Relaxed structures from a DFT study of a free-standing (110) film of 6 cation layers cut from tetragonal (P42/nmc) ZrO2; indexed on a 3.6 × 3.6 × 5.2 Å cell, 2×1 cell, bare

They can include metastable forms, forms that only their symmetry keeps from distorting, and reference structures, such as a clean host or a free molecule. Many lattices were held, and may come from another functional. Learned potentials proposed many of the starting structures, and made any amorphous part.

A film (48 O and 24 Zr atoms), relaxed in r2SCAN+rVV10:
72
Lattice="10.1675 0 0 0 5.2038 0 0 0 29" pbc="T T F"
O 3.757 1.528 7.019
O 0.915 1.611 6.984
O 8.787 3.88 7.091
O 5.967 3.982 7.181
Zr 2.243 0.667 8.041
Zr 4.921 2.632 8.135
Zr 10.002 2.77 8.173
Zr 7.487 4.763 8.264
O 0.984 4.393 8.851
O 6.23 1.226 9.054
O 8.824 1.155 9.069
O 3.645 3.825 9.304
O 1.23 1.749 9.547
O 3.684 1.211 9.551
O 6.222 3.765 9.701
O 8.747 3.782 9.709
Zr 7.475 2.292 10.544
Zr 4.933 5.172 10.54
Zr 0.006 0.103 10.576
Zr 2.715 2.592 10.815
O 6.564 0.672 11.636
O 9.115 1.699 11.635
O 1.366 3.806 11.715
O 1.422 1.154 11.953
O 3.998 1.464 12.032
O 3.964 4.056 12.007
O 6.708 3.249 12.231
O 9.226 4.383 12.168
Zr 0.063 2.679 13.06
Zr 2.566 0.052 13.247
Zr 7.623 5.024 13.213
Zr 5.132 2.602 13.377
O 1.251 4.15 14.348
O 8.965 1.025 14.351
O 6.425 1.388 14.418
O 1.365 1.569 14.42
O 8.892 3.585 14.475
O 6.316 4.054 14.547
O 3.862 1.028 14.606
O 3.811 3.64 14.615
Zr 7.688 2.476 15.695
Zr 10.127 5.138 15.656
Zr 2.548 2.502 15.811
Zr 5.099 5.116 15.861
O 1.177 1.069 16.918
O 6.288 1.07 17.026
O 8.828 1.368 16.965
O 6.52 3.649 16.98
O 1.398 3.694 16.978
O 9.04 3.99 16.994
O 3.729 1.47 17.243
O 3.967 4.076 17.29
Zr 2.391 0.005 18.225
Zr 10.127 2.477 18.288
Zr 5.287 2.6 18.255
Zr 7.729 5.052 18.316
O 6.648 1.471 19.434
O 1.558 1.598 19.399
O 1.035 4.086 19.407
O 9.125 0.816 19.47
O 8.736 3.411 19.478
O 6.138 4.179 19.451
O 3.459 4.687 20.042
O 4.221 2.078 20.06
Zr 5.305 0.437 20.613
Zr 2.383 3.048 20.588
Zr 7.988 2.125 21.124
Zr 9.865 4.728 21.115
O 9.573 1.279 21.93
O 8.285 3.883 21.932
O 6.392 1.175 22.016
O 1.297 3.779 21.995

A film (48 O and 24 Zr atoms), relaxed in r2SCAN+rVV10:
72
Lattice="10.1675 0 0 0 5.2038 0 0 0 29.4" pbc="T T F"
O 2.712 0.838 7.005
O 0.439 3.666 7.047
O 5.577 0.74 7.056
O 8.51 1.092 7.216
Zr 4.118 1.754 7.98
Zr 1.631 4.804 8.08
Zr 9.498 2.466 8.173
Zr 7.038 0.295 8.296
O 2.977 3.386 8.648
O 7.991 3.682 8.73
O 0.643 1.146 9.177
O 5.682 1.55 9.456
O 5.747 4.19 9.616
O 3.22 0.977 9.706
O 0.549 3.773 9.74
O 8.297 1.289 9.89
Zr 2.063 2.612 10.53
Zr 6.968 2.84 10.549
Zr 9.799 0.143 10.88
Zr 4.764 0.168 10.919
O 3.25 3.975 11.416
O 8.339 4.027 11.503
O 1.141 1.254 11.826
O 6.252 1.303 11.957
O 5.874 3.882 12.238
O 0.816 3.862 12.286
O 3.729 1.177 12.506
O 8.915 1.088 12.617
Zr 2.307 4.96 13.189
Zr 7.408 4.985 13.223
Zr 5.115 2.343 13.537
Zr 0.02 2.387 13.547
O 3.626 3.7 14.127
O 8.747 3.763 14.218
O 1.471 1.213 14.481
O 6.601 1.249 14.528
O 1.203 3.847 14.883
O 6.288 3.877 14.854
O 4.1 1.317 15.162
O 9.217 1.436 15.3
Zr 2.752 2.769 15.852
Zr 7.767 2.787 15.892
Zr 0.326 0.119 16.153
Zr 5.413 0.136 16.181
O 4.314 3.649 16.816
O 9.26 3.789 17.01
O 1.651 1.443 17.098
O 6.707 1.486 17.073
O 1.716 4.059 17.4
O 6.731 4.04 17.526
O 4.281 1.047 17.832
O 9.442 1.002 17.973
Zr 5.448 2.65 18.488
Zr 0.447 2.728 18.453
Zr 2.68 0.193 18.792
Zr 8.039 5.05 18.826
O 3.936 3.79 19.478
O 6.514 1.057 19.575
O 1.504 1.575 19.71
O 9.059 3.373 19.721
O 1.369 4.118 19.948
O 6.485 3.603 20.173
O 3.763 1.062 20.562
O 8.882 0.63 20.733
Zr 2.743 2.83 21.074
Zr 5.215 4.981 21.141
Zr 7.521 2.071 21.25
Zr 9.976 4.206 21.453
O 4.183 3.681 22.151
O 6.309 0.958 22.284
O 1.267 3.185 22.337
O 8.547 3.304 22.395

A film (48 O and 24 Zr atoms), relaxed in r2SCAN+rVV10 with its symmetry held:
72
Lattice="10.1675 0 0 0 5.2038 0 0 0 28.8" pbc="T T F"
O 3.67 1.195 6.98
O 6.507 1.245 7.001
O 1.414 4.009 6.98
O 8.744 3.959 7.001
Zr 7.626 0 8.022
Zr 2.542 0 8.089
Zr 5.022 2.098 8.084
Zr 0.061 3.105 8.084
O 8.958 1.306 9.042
O 1.38 1.586 8.957
O 3.704 3.618 8.957
O 6.293 3.897 9.042
O 3.886 1.029 9.522
O 6.39 1.286 9.528
O 8.861 3.918 9.528
O 1.198 4.175 9.522
Zr 2.542 2.602 10.509
Zr 7.626 2.602 10.476
Zr 10.021 0.167 10.573
Zr 5.23 5.036 10.573
O 1.286 1.073 11.687
O 3.798 4.13 11.687
O 8.883 1.661 11.771
O 6.368 3.543 11.771
O 3.707 1.589 11.947
O 1.376 3.615 11.947
O 6.254 0.895 12.008
O 8.997 4.308 12.008
Zr 2.542 0 13.006
Zr 5.069 2.519 13.124
Zr 0.015 2.685 13.124
Zr 7.626 0 13.269
O 1.279 1.532 14.329
O 3.804 3.672 14.329
O 3.818 1.028 14.367
O 6.349 1.574 14.433
O 8.902 3.63 14.433
O 1.266 4.176 14.367
O 8.888 1.07 14.471
O 6.363 4.134 14.471
Zr 2.542 2.602 15.531
Zr 5.099 0.083 15.676
Zr 10.153 5.121 15.676
Zr 7.626 2.602 15.794
O 3.913 1.706 16.792
O 1.17 3.497 16.792
O 6.46 1.013 16.853
O 8.791 4.191 16.853
O 1.285 0.941 17.029
O 3.799 4.263 17.029
O 8.882 1.529 17.113
O 6.369 3.675 17.113
Zr 0.146 2.434 18.227
Zr 4.938 2.769 18.227
Zr 2.542 0 18.324
Zr 7.626 0 18.291
O 3.778 1.316 19.272
O 6.282 1.573 19.278
O 8.969 3.631 19.278
O 1.306 3.888 19.272
O 8.788 1.016 19.843
O 1.21 1.295 19.758
O 3.874 3.908 19.758
O 6.463 4.188 19.843
Zr 5.145 0.504 20.716
Zr 7.626 2.602 20.711
Zr 10.106 4.7 20.716
Zr 2.542 2.602 20.778
O 3.661 1.357 21.799
O 6.498 1.407 21.82
O 1.423 3.847 21.799
O 8.753 3.797 21.82

A film (48 O and 24 Zr atoms), relaxed in r2SCAN+rVV10:
72
Lattice="10.1675 0 0 0 5.2038 0 0 0 29" pbc="T T F"
O 8.971 4.217 7.022
O 1.649 4.295 6.986
O 3.955 1.345 7.109
O 6.767 1.463 7.208
Zr 0.322 3.345 8.036
Zr 7.805 0.1 8.151
Zr 2.729 0.24 8.183
Zr 5.24 2.236 8.29
O 1.576 1.863 8.841
O 3.908 3.828 9.08
O 6.503 3.902 9.095
O 9.074 1.289 9.318
O 9.054 3.874 9.546
O 1.333 4.416 9.552
O 6.497 1.243 9.73
O 3.974 1.252 9.731
Zr 7.799 2.648 10.557
Zr 2.551 2.776 10.577
Zr 5.258 4.974 10.576
Zr 10.001 0.056 10.816
O 3.605 4.374 11.647
O 1.207 1.274 11.687
O 6.174 3.35 11.692
O 8.77 1.518 12.017
O 1.116 3.839 11.97
O 8.702 4.14 12.009
O 3.494 1.881 12.189
O 5.996 0.697 12.268
Zr 2.49 0.156 13.043
Zr 10.133 2.696 13.22
Zr 5.103 2.519 13.252
Zr 7.558 0.004 13.43
O 1.262 1.563 14.354
O 3.822 3.75 14.427
O 3.782 1.061 14.456
O 6.379 1.543 14.543
O 8.89 3.638 14.538
O 1.273 4.17 14.461
O 8.899 1.042 14.644
O 6.341 4.059 14.573
Zr 2.603 2.601 15.569
Zr 5.059 0.086 15.749
Zr 0.029 5.113 15.777
Zr 7.672 2.449 15.955
O 4.165 1.908 16.732
O 6.668 0.725 16.81
O 1.392 1.089 16.98
O 1.46 3.67 16.99
O 9.046 3.971 17.029
O 8.955 1.332 17.312
O 3.989 4.46 17.309
O 6.557 3.436 17.353
Zr 0.162 2.551 18.182
Zr 4.905 2.836 18.424
Zr 7.612 5.034 18.422
Zr 2.363 5.163 18.44
O 3.666 1.363 19.271
O 6.189 1.353 19.268
O 8.829 3.393 19.447
O 1.108 3.938 19.452
O 1.089 1.319 19.679
O 3.659 3.908 19.904
O 6.255 3.981 19.92
O 8.587 0.742 20.159
Zr 4.923 0.371 20.711
Zr 7.434 2.365 20.816
Zr 2.358 2.507 20.847
Zr 9.841 4.464 20.964
O 3.396 1.144 21.792
O 6.208 1.261 21.892
O 8.514 3.513 22.014
O 1.192 3.592 21.977
